Relaxed structures from a DFT study of interstitial H near the interface of pseudomorphic Si0.5Ge0.5 on Si(001)

They can include metastable forms and reference structures, such as a clean host or a free molecule. Learned potentials proposed many of the starting structures, and made any amorphous part.

A periodic cell (Ge60HSi180, charge -1), relaxed in r2SCAN:
241
Lattice="12.174 0 0 0 12.174 0 0 0 33.1968" pbc="T T T"
Ge 7.906 0.594 0.687
Si 11.584 1.819 0.674
Si 3.035 3.024 0.725
Si 6.667 4.266 0.67
Ge 10.337 5.473 0.666
Ge 1.816 6.676 0.707
Si 5.455 7.958 0.677
Ge 9.115 9.163 0.699
Ge 0.622 10.312 0.699
Si 4.26 11.573 0.721
Ge 6.066 6.109 2.045
Ge 0.019 0.022 2.109
Si 3.641 1.208 2.102
Ge 7.241 2.449 2.098
Ge 10.989 3.629 2.096
Si 2.39 4.821 2.093
Ge 9.778 7.318 2.127
Si 1.22 8.498 2.123
Si 4.878 9.75 2.073
Si 8.475 10.96 2.119
Si 1.856 0.616 3.512
Si 5.436 1.787 3.499
Ge 9.116 3.042 3.51
Si 0.614 4.26 3.516
Ge 4.2 5.488 3.468
Ge 7.891 6.731 3.521
Si 11.627 7.882 3.516
Ge 3.051 9.151 3.503
Si 6.669 10.339 3.475
Ge 10.313 11.559 3.504
Ge 1.209 2.43 4.937
Ge 4.82 3.626 4.896
Si 0.017 6.066 4.884
Si 3.639 7.308 4.893
Si 7.281 8.564 4.892
Ge 10.988 9.704 4.901
Si 2.458 11.003 4.899
Si 6.05 12.139 4.855
Ge 9.716 1.219 4.982
Ge 8.495 4.871 4.953
Si 7.822 0.553 6.257
Si 6.631 4.262 6.287
Ge 10.386 5.489 6.346
Ge 1.84 6.664 6.306
Ge 5.469 7.907 6.282
Ge 9.118 9.094 6.317
Ge 0.64 10.42 6.327
Si 4.26 11.593 6.269
Si 11.566 1.809 6.374
Si 3.03 3.057 6.355
Si 6.957 2.32 7.479
Ge 3.621 1.203 7.73
Si 11.083 3.661 7.709
Si 2.502 4.863 7.733
Ge 6.091 6.062 7.75
Ge 1.208 8.528 7.732
Ge 4.849 9.778 7.692
Ge 8.541 10.989 7.724
Si 0 0.035 7.782
Si 9.733 7.292 7.756
H 8.25 2.668 8.335
Si 4.268 5.455 9.147
Si 7.936 6.705 9.111
Ge 6.695 10.364 9.145
Si 10.384 11.542 9.131
Si 1.799 0.617 9.167
Si 5.424 1.844 9.153
Ge 0.689 4.264 9.168
Ge 11.539 7.911 9.181
Ge 3.039 9.156 9.175
Ge 9.493 3.129 9.363
Si 4.845 3.652 10.534
Si 2.412 11 10.536
Ge 6.122 0.06 10.574
Ge 9.808 1.123 10.629
Si 1.282 2.42 10.575
Ge 8.526 4.948 10.585
Si 0.051 6.09 10.564
Ge 3.672 7.27 10.579
Ge 7.321 8.5 10.564
Si 10.926 9.756 10.554
Ge 0.6 10.367 11.938
Si 7.94 0.624 12.02
Ge 11.664 1.803 12.021
Si 3.07 3.053 11.962
Ge 6.671 4.216 11.966
Ge 10.408 5.529 11.982
Si 1.838 6.644 11.968
Si 5.5 7.887 11.967
Si 9.135 9.188 11.956
Ge 4.228 11.606 11.951
Ge 1.234 8.49 13.343
Ge 4.902 9.731 13.337
Si 3.668 1.262 13.353
Si 7.35 2.427 13.387
Ge 10.971 3.662 13.423
Si 2.446 4.852 13.363
Ge 6.068 6.084 13.411
Ge 9.712 7.37 13.393
Si 8.575 10.981 13.358
Si 0.026 12.141 13.419
Ge 1.864 0.614 14.761
Ge 5.497 1.834 14.778
Si 9.115 3.069 14.787
Si 0.654 4.279 14.767
Si 4.227 5.454 14.793
Si 7.92 6.67 14.792
Ge 11.567 7.963 14.821
Ge 3.08 9.082 14.793
Ge 6.748 10.383 14.768
Si 10.374 11.562 14.761
Si 6.099 0.006 16.196
Ge 9.74 1.221 16.16
Ge 1.237 2.468 16.193
Si 4.878 3.674 16.177
Si 8.527 4.87 16.168
Ge 0.025 6.072 16.196
Si 3.669 7.252 16.195
Ge 7.326 8.498 16.192
Si 10.961 9.796 16.196
Ge 2.468 10.948 16.213
Si 6.704 4.273 17.537
Si 7.904 0.604 17.564
Si 11.57 1.834 17.574
Si 3.093 3.06 17.573
Si 10.334 5.461 17.558
Si 1.862 6.7 17.583
Si 5.467 7.896 17.567
Si 9.167 9.144 17.568
Si 0.598 10.362 17.576
Si 4.31 11.571 17.583
Si 0.007 0.013 18.933
Si 3.675 1.224 18.927
Si 7.309 2.444 18.908
Si 10.955 3.653 18.93
Si 2.458 4.871 18.936
Si 6.099 6.082 18.922
Si 9.758 7.303 18.915
Si 1.225 8.529 18.923
Si 4.883 9.73 18.926
Si 8.528 10.958 18.925
Si 1.841 0.618 20.281
Si 5.495 1.835 20.285
Si 9.13 3.044 20.283
Si 0.618 4.263 20.28
Si 4.279 5.48 20.293
Si 7.927 6.7 20.275
Si 11.579 7.907 20.283
Si 3.05 9.14 20.283
Si 6.708 10.34 20.285
Si 10.353 11.572 20.286
Si 6.097 0 21.637
Si 9.74 1.22 21.645
Si 1.224 2.438 21.641
Si 8.529 4.873 21.639
Si 0.011 6.085 21.643
Si 3.661 7.31 21.642
Si 7.316 8.518 21.645
Si 10.963 9.738 21.636
Si 2.442 10.963 21.642
Si 4.881 3.654 21.651
Si 7.917 0.607 23.003
Si 11.57 1.829 22.998
Si 3.05 3.047 23.002
Si 6.707 4.265 23.005
Si 10.355 5.478 22.999
Si 1.836 6.699 23.001
Si 5.486 7.916 23.002
Si 9.141 9.13 23.001
Si 0.613 10.351 22.996
Si 4.269 11.571 22.998
Si 0.001 0.001 24.358
Si 3.656 1.22 24.358
Si 7.31 2.435 24.36
Si 10.961 3.653 24.361
Si 2.44 4.872 24.36
Si 6.092 6.089 24.362
Si 9.745 7.303 24.361
Si 1.22 8.525 24.358
Si 4.875 9.742 24.356
Si 8.526 10.954 24.361
Si 1.828 0.613 25.714
Si 5.482 1.828 25.717
Si 9.136 3.043 25.72
Si 0.612 4.266 25.718
Si 4.265 5.478 25.719
Si 7.919 6.696 25.72
Si 11.569 7.916 25.72
Si 3.047 9.133 25.713
Si 6.698 10.347 25.717
Si 10.35 11.567 25.72
Si 6.087 0 27.075
Si 9.741 1.217 27.081
Si 1.219 2.438 27.074
Si 4.872 3.651 27.079
Si 8.523 4.866 27.08
Si 0.001 6.09 27.08
Si 3.65 7.305 27.073
Si 7.304 8.521 27.078
Si 10.956 9.741 27.079
Si 2.436 10.96 27.071
Si 7.91 0.609 28.436
Si 11.57 1.828 28.435
Si 3.045 3.045 28.435
Si 6.697 4.256 28.441
Si 10.348 5.478 28.438
Si 1.827 6.701 28.437
Si 5.475 7.908 28.431
Si 9.126 9.134 28.438
Si 0.612 10.354 28.43
Si 4.26 11.567 28.433
Si 0.01 0.004 29.795
Si 3.648 1.217 29.793
Si 7.297 2.427 29.802
Si 10.957 3.651 29.798
Si 2.436 4.871 29.793
Si 6.077 6.081 29.794
Si 9.726 7.303 29.794
Si 1.217 8.531 29.792
Si 4.866 9.734 29.783
Si 8.517 10.961 29.799
Si 11.556 7.92 31.137
Si 6.682 10.349 31.148
Si 10.354 11.574 31.144
Si 1.833 0.606 31.165
Si 5.464 1.827 31.162
Si 9.129 3.038 31.154
Si 0.615 4.255 31.152
Si 4.256 5.475 31.162
Si 7.896 6.697 31.154
Si 3.046 9.133 31.152
Si 9.764 1.22 32.513
Si 1.23 2.434 32.525
Si 4.841 3.646 32.534
Si 8.48 4.855 32.501
Si 12.169 6.092 32.476
Si 3.659 7.312 32.512
Si 7.274 8.524 32.509
Si 10.953 9.745 32.49
Si 2.467 10.957 32.523
Si 6.051 12.164 32.511

A periodic cell (Ge60HSi180, charge +1), relaxed in r2SCAN:
241
Lattice="12.174 0 0 0 12.174 0 0 0 33.1968" pbc="T T T"
Ge 7.91 0.597 0.681
Si 11.59 1.821 0.666
Si 3.044 3.025 0.72
Si 6.675 4.268 0.663
Ge 10.345 5.474 0.658
Ge 1.833 6.674 0.705
Si 5.464 7.965 0.676
Ge 9.117 9.165 0.691
Ge 0.627 10.314 0.689
Si 4.268 11.574 0.716
Ge 6.073 6.112 2.04
Ge 0.026 0.023 2.098
Si 3.65 1.21 2.099
Ge 7.248 2.453 2.095
Ge 10.996 3.631 2.087
Si 2.411 4.819 2.097
Ge 9.785 7.32 2.115
Si 1.225 8.5 2.109
Si 4.889 9.76 2.08
Si 8.48 10.964 2.113
Si 1.861 0.616 3.5
Si 5.442 1.793 3.5
Ge 9.126 3.042 3.502
Si 0.625 4.26 3.504
Ge 4.226 5.479 3.48
Ge 7.898 6.733 3.508
Si 11.633 7.884 3.501
Ge 3.051 9.154 3.49
Si 6.679 10.357 3.487
Ge 10.319 11.56 3.491
Ge 1.222 2.431 4.924
Ge 4.854 3.622 4.919
Ge 8.491 4.873 4.938
Si 0.023 6.069 4.867
Si 3.636 7.308 4.876
Si 7.287 8.565 4.878
Ge 10.993 9.706 4.887
Si 2.463 11.005 4.888
Si 6.069 12.162 4.869
Ge 9.723 1.215 4.97
Si 7.842 0.594 6.283
Si 3.033 3.058 6.345
Si 6.68 4.22 6.322
Ge 10.389 5.48 6.315
Ge 1.839 6.664 6.292
Ge 5.46 7.918 6.255
Ge 9.123 9.098 6.302
Ge 0.641 10.423 6.315
Si 4.263 11.597 6.258
Si 11.575 1.817 6.354
Ge 3.649 1.216 7.721
Si 7.227 2.384 7.655
Si 10.992 3.637 7.694
Si 2.457 4.854 7.724
Ge 6.053 6.057 7.705
Si 9.734 7.282 7.725
Ge 1.208 8.53 7.714
Ge 4.85 9.781 7.681
Ge 8.55 10.991 7.705
Si 0.007 0.043 7.765
Ge 9.117 2.942 8.985
Si 1.818 0.619 9.141
Si 5.474 1.858 9.123
Ge 0.627 4.229 9.139
Si 4.237 5.448 9.132
Si 7.893 6.758 9.053
Ge 6.7 10.377 9.127
Si 10.382 11.557 9.12
Ge 11.526 7.923 9.159
Ge 3.035 9.161 9.16
Ge 8.205 4.767 10.266
Ge 9.73 1.182 10.543
Si 4.798 3.63 10.509
Si 0.115 6.111 10.515
Si 10.929 9.769 10.538
Si 2.409 11.004 10.52
Ge 6.104 0.063 10.557
Si 1.264 2.413 10.554
Ge 3.687 7.28 10.557
Ge 7.317 8.517 10.556
H 9.523 4.983 11.207
Ge 11.606 1.806 11.946
Si 9.136 9.204 11.932
Ge 0.597 10.376 11.923
Ge 4.218 11.608 11.938
Si 7.929 0.616 11.99
Si 3.038 3.043 11.951
Ge 6.596 4.202 11.975
Si 1.87 6.66 11.963
Si 5.502 7.9 11.955
Ge 10.688 5.604 12.174
Si 3.656 1.261 13.343
Ge 1.235 8.502 13.329
Ge 4.894 9.739 13.329
Si 8.565 10.987 13.347
Si 7.346 2.415 13.367
Si 2.453 4.853 13.355
Ge 6.064 6.101 13.402
Ge 9.688 7.413 13.405
Si 12.166 12.16 13.376
Ge 11.019 3.604 13.47
Ge 1.838 0.621 14.733
Si 10.364 11.565 14.745
Ge 5.489 1.836 14.768
Si 9.102 3.071 14.779
Si 0.691 4.271 14.795
Si 4.229 5.457 14.788
Si 7.909 6.663 14.794
Ge 11.577 7.972 14.818
Ge 3.077 9.086 14.786
Ge 6.74 10.385 14.758
Si 6.095 0.009 16.185
Ge 9.735 1.221 16.152
Ge 1.251 2.454 16.209
Si 4.88 3.675 16.169
Si 8.528 4.87 16.168
Ge 0.025 6.075 16.195
Si 3.665 7.257 16.187
Ge 7.321 8.504 16.183
Si 10.956 9.807 16.192
Ge 2.453 10.958 16.192
Si 6.701 4.273 17.533
Si 7.899 0.606 17.557
Si 11.565 1.837 17.569
Si 3.103 3.058 17.577
Si 10.335 5.464 17.556
Si 1.862 6.704 17.58
Si 5.464 7.897 17.559
Si 9.163 9.147 17.562
Si 0.597 10.365 17.569
Si 4.299 11.575 17.566
Si 0.004 0.015 18.926
Si 3.681 1.222 18.927
Si 7.308 2.446 18.904
Si 10.955 3.655 18.925
Si 2.458 4.873 18.932
Si 6.099 6.086 18.917
Si 9.757 7.308 18.909
Si 1.223 8.534 18.918
Si 4.878 9.736 18.914
Si 8.525 10.962 18.918
Si 1.84 0.62 20.275
Si 5.497 1.835 20.285
Si 9.129 3.046 20.278
Si 0.618 4.264 20.274
Si 4.279 5.482 20.288
Si 7.926 6.703 20.27
Si 11.578 7.91 20.277
Si 3.049 9.143 20.276
Si 6.703 10.344 20.276
Si 10.35 11.573 20.279
Si 6.099 0.001 21.635
Si 9.741 1.222 21.639
Si 1.225 2.441 21.636
Si 4.882 3.657 21.646
Si 8.529 4.877 21.634
Si 0.012 6.088 21.638
Si 3.662 7.314 21.635
Si 7.315 8.522 21.637
Si 10.962 9.741 21.631
Si 2.442 10.966 21.636
Si 7.92 0.608 22.999
Si 11.571 1.831 22.993
Si 3.05 3.049 22.996
Si 6.707 4.268 23
Si 10.356 5.481 22.993
Si 1.837 6.701 22.995
Si 5.487 7.918 22.995
Si 9.14 9.132 22.995
Si 0.613 10.353 22.991
Si 4.269 11.573 22.993
Si 0.003 0.004 24.353
Si 3.659 1.223 24.353
Si 7.313 2.438 24.355
Si 10.963 3.656 24.355
Si 2.442 4.875 24.355
Si 6.094 6.092 24.357
Si 9.747 7.306 24.355
Si 1.222 8.527 24.352
Si 4.877 9.745 24.351
Si 8.529 10.957 24.357
Si 1.831 0.615 25.709
Si 5.485 1.83 25.711
Si 9.139 3.045 25.715
Si 0.615 4.269 25.713
Si 4.268 5.481 25.713
Si 7.921 6.698 25.715
Si 11.571 7.918 25.714
Si 3.049 9.136 25.708
Si 6.701 10.349 25.712
Si 10.353 11.569 25.715
Si 6.091 0.003 27.069
Si 9.745 1.22 27.076
Si 1.223 2.442 27.07
Si 4.877 3.654 27.072
Si 8.527 4.869 27.074
Si 0.004 6.093 27.075
Si 3.654 7.308 27.067
Si 7.309 8.523 27.072
Si 10.96 9.743 27.075
Si 2.44 10.963 27.065
Si 7.913 0.611 28.43
Si 11.574 1.831 28.431
Si 3.05 3.049 28.429
Si 6.701 4.258 28.434
Si 10.352 5.48 28.433
Si 1.831 6.703 28.432
Si 5.48 7.91 28.424
Si 9.131 9.135 28.433
Si 0.617 10.356 28.426
Si 4.264 11.569 28.426
Si 0.015 0.006 29.789
Si 3.654 1.22 29.787
Si 7.303 2.43 29.797
Si 10.964 3.653 29.792
Si 2.443 4.876 29.788
Si 6.084 6.084 29.788
Si 9.734 7.305 29.79
Si 1.222 8.534 29.787
Si 4.871 9.737 29.776
Si 8.522 10.963 29.792
Si 9.134 3.039 31.147
Si 0.623 4.257 31.146
Si 7.902 6.698 31.148
Si 11.564 7.921 31.135
Si 3.052 9.136 31.146
Si 6.687 10.351 31.141
Si 10.358 11.576 31.138
Si 1.84 0.608 31.159
Si 5.469 1.829 31.156
Si 4.263 5.48 31.159
Si 9.768 1.223 32.508
Si 1.238 2.437 32.52
Si 4.848 3.649 32.527
Si 8.488 4.857 32.494
Si 0.008 6.093 32.475
Si 3.669 7.319 32.508
Si 7.28 8.525 32.501
Si 10.957 9.749 32.486
Si 2.474 10.96 32.517
Si 6.058 12.166 32.503

A periodic cell (Ge60HSi180, charge +1), relaxed in r2SCAN:
241
Lattice="12.174 0 0 0 12.174 0 0 0 33.1968" pbc="T T T"
Ge 7.918 0.592 0.684
Si 11.615 1.822 0.674
Si 3.068 3.03 0.737
Si 6.685 4.274 0.675
Ge 10.356 5.479 0.668
Ge 1.848 6.678 0.726
Si 5.457 7.981 0.676
Ge 9.122 9.176 0.697
Ge 0.632 10.327 0.698
Si 4.282 11.591 0.737
Ge 6.061 6.128 2.031
Ge 0.034 0.031 2.12
Si 3.675 1.232 2.132
Ge 7.259 2.447 2.092
Ge 11.025 3.634 2.085
Si 2.432 4.817 2.114
Ge 9.792 7.331 2.117
Si 1.225 8.512 2.115
Si 4.891 9.771 2.095
Si 8.485 10.968 2.13
Si 1.881 0.626 3.521
Si 5.482 1.822 3.55
Ge 9.15 3.03 3.486
Si 0.652 4.27 3.527
Ge 4.26 5.481 3.526
Ge 7.883 6.762 3.49
Si 11.636 7.892 3.512
Ge 3.045 9.167 3.5
Si 6.678 10.365 3.506
Ge 10.32 11.568 3.512
Ge 1.265 2.447 4.942
Ge 8.527 4.893 4.857
Si 0.043 6.084 4.876
Si 3.632 7.327 4.886
Si 7.277 8.571 4.899
Ge 10.984 9.706 4.905
Si 2.463 11.011 4.912
Si 6.083 12.171 4.9
Ge 9.737 1.227 4.995
Ge 4.946 3.666 4.99
Si 7.854 0.588 6.327
Ge 10.406 5.472 6.297
Ge 1.851 6.67 6.316
Ge 5.44 7.94 6.276
Ge 9.117 9.078 6.323
Ge 0.633 10.421 6.334
Si 4.26 11.611 6.282
Si 11.601 1.825 6.38
Si 3.09 3.083 6.39
Si 6.99 4.334 6.616
H 8.197 4.797 7.483
Si 10.955 3.626 7.708
Si 9.674 7.243 7.732
Ge 1.175 8.522 7.734
Ge 4.824 9.797 7.712
Ge 8.541 10.968 7.731
Si 12.167 0.036 7.788
Ge 3.64 1.218 7.758
Si 7.243 2.324 7.762
Si 2.428 4.854 7.756
Ge 5.971 6.145 7.802
Ge 9.117 2.969 9.092
Si 7.873 6.705 9.133
Si 10.367 11.543 9.146
Si 1.8 0.618 9.164
Si 5.455 1.84 9.174
Ge 0.592 4.231 9.157
Si 4.185 5.453 9.185
Ge 11.491 7.884 9.167
Ge 3.005 9.151 9.184
Ge 6.683 10.361 9.158
Si 4.827 3.645 10.544
Ge 8.485 4.862 10.495
Si 10.894 9.742 10.547
Si 2.386 11 10.542
Ge 6.096 0.048 10.595
Ge 9.749 1.171 10.58
Si 1.252 2.417 10.574
Si 0.012 6.075 10.557
Ge 3.626 7.28 10.604
Ge 7.303 8.503 10.583
Ge 10.351 5.48 11.935
Ge 0.568 10.354 11.933
Si 7.93 0.609 12.016
Ge 11.609 1.794 11.988
Si 3.044 3.045 11.958
Ge 6.665 4.219 11.962
Si 1.796 6.636 11.981
Si 5.477 7.884 11.977
Si 9.114 9.186 11.97
Ge 4.2 11.589 11.962
Ge 1.196 8.484 13.346
Si 3.638 1.255 13.356
Si 7.326 2.418 13.379
Ge 10.949 3.653 13.407
Si 2.424 4.843 13.364
Ge 6.048 6.077 13.413
Ge 9.676 7.332 13.357
Ge 4.866 9.719 13.352
Si 8.549 10.978 13.371
Si 12.153 12.141 13.397
Ge 1.823 0.605 14.746
Ge 5.474 1.825 14.774
Si 9.095 3.057 14.777
Si 0.629 4.268 14.76
Si 4.207 5.447 14.793
Si 7.901 6.66 14.791
Ge 11.527 7.937 14.805
Ge 3.046 9.07 14.801
Ge 6.722 10.37 14.774
Si 10.348 11.553 14.764
Si 6.075 0 16.194
Ge 9.721 1.217 16.163
Ge 1.213 2.461 16.19
Si 4.86 3.666 16.175
Si 8.511 4.86 16.165
Ge 0.005 6.063 16.192
Si 3.646 7.244 16.197
Ge 7.307 8.489 16.193
Si 10.93 9.778 16.189
Ge 2.433 10.946 16.206
Si 6.688 4.264 17.534
Si 7.884 0.597 17.562
Si 11.55 1.828 17.575
Si 3.073 3.05 17.567
Si 10.318 5.452 17.558
Si 1.841 6.69 17.584
Si 5.45 7.886 17.567
Si 9.146 9.136 17.573
Si 0.573 10.346 17.57
Si 4.284 11.563 17.576
Si 12.162 0.003 18.928
Si 3.659 1.218 18.925
Si 7.294 2.439 18.908
Si 10.941 3.648 18.931
Si 2.443 4.862 18.935
Si 6.086 6.075 18.923
Si 9.744 7.296 18.915
Si 1.208 8.522 18.923
Si 4.865 9.726 18.922
Si 8.51 10.954 18.926
Si 1.825 0.609 20.277
Si 5.48 1.829 20.284
Si 9.116 3.039 20.283
Si 0.605 4.256 20.28
Si 4.267 5.473 20.292
Si 7.915 6.695 20.276
Si 11.565 7.901 20.284
Si 3.037 9.133 20.282
Si 6.692 10.336 20.285
Si 10.338 11.567 20.286
Si 9.731 1.218 21.646
Si 1.215 2.433 21.64
Si 8.52 4.871 21.641
Si 0.004 6.082 21.646
Si 3.653 7.306 21.641
Si 7.307 8.516 21.644
Si 10.953 9.735 21.637
Si 2.433 10.959 21.641
Si 6.086 12.171 21.638
Si 4.873 3.65 21.651
Si 7.91 0.605 23.004
Si 11.563 1.827 23
Si 3.042 3.043 23
Si 6.699 4.263 23.006
Si 10.349 5.476 23.001
Si 1.83 6.696 23.002
Si 5.48 7.913 23.002
Si 9.133 9.128 23.003
Si 0.606 10.349 22.997
Si 4.261 11.568 22.999
Si 12.172 0.001 24.359
Si 3.653 1.22 24.359
Si 7.309 2.435 24.362
Si 10.959 3.654 24.362
Si 2.438 4.871 24.361
Si 6.09 6.09 24.364
Si 9.743 7.304 24.362
Si 1.218 8.525 24.359
Si 4.872 9.742 24.358
Si 8.524 10.955 24.362
Si 1.827 0.614 25.716
Si 5.482 1.829 25.717
Si 9.136 3.043 25.722
Si 0.612 4.269 25.72
Si 4.264 5.479 25.72
Si 7.919 6.696 25.723
Si 11.569 7.917 25.722
Si 3.046 9.135 25.715
Si 6.699 10.347 25.72
Si 10.35 11.568 25.722
Si 6.091 0.002 27.074
Si 9.746 1.22 27.084
Si 1.223 2.443 27.076
Si 4.878 3.654 27.078
Si 8.528 4.869 27.083
Si 0.005 6.095 27.084
Si 3.653 7.308 27.074
Si 7.309 8.523 27.081
Si 10.959 9.744 27.083
Si 2.44 10.963 27.072
Si 7.916 0.613 28.437
Si 11.578 1.834 28.439
Si 3.052 3.05 28.434
Si 6.704 4.26 28.442
Si 10.354 5.482 28.443
Si 1.832 6.707 28.442
Si 5.479 7.91 28.432
Si 9.133 9.136 28.444
Si 0.617 10.359 28.433
Si 4.267 11.57 28.432
Si 0.022 0.012 29.797
Si 3.662 1.224 29.791
Si 7.309 2.433 29.804
Si 10.97 3.657 29.802
Si 2.448 4.879 29.794
Si 6.087 6.087 29.795
Si 9.739 7.307 29.802
Si 1.224 8.542 29.797
Si 4.872 9.739 29.784
Si 8.525 10.967 29.8
Si 11.57 7.925 31.149
Si 6.689 10.352 31.147
Si 10.365 11.583 31.144
Si 1.854 0.613 31.165
Si 5.478 1.833 31.163
Si 9.143 3.042 31.158
Si 0.634 4.261 31.157
Si 4.267 5.485 31.166
Si 7.906 6.702 31.158
Si 3.053 9.147 31.157
Si 9.779 1.227 32.519
Si 1.256 2.44 32.527
Si 4.861 3.655 32.531
Si 8.495 4.861 32.502
Si 0.02 6.096 32.488
Si 3.668 7.327 32.511
Si 7.284 8.531 32.51
Si 10.963 9.759 32.493
Si 2.484 10.975 32.535
Si 6.063 12.168 32.508
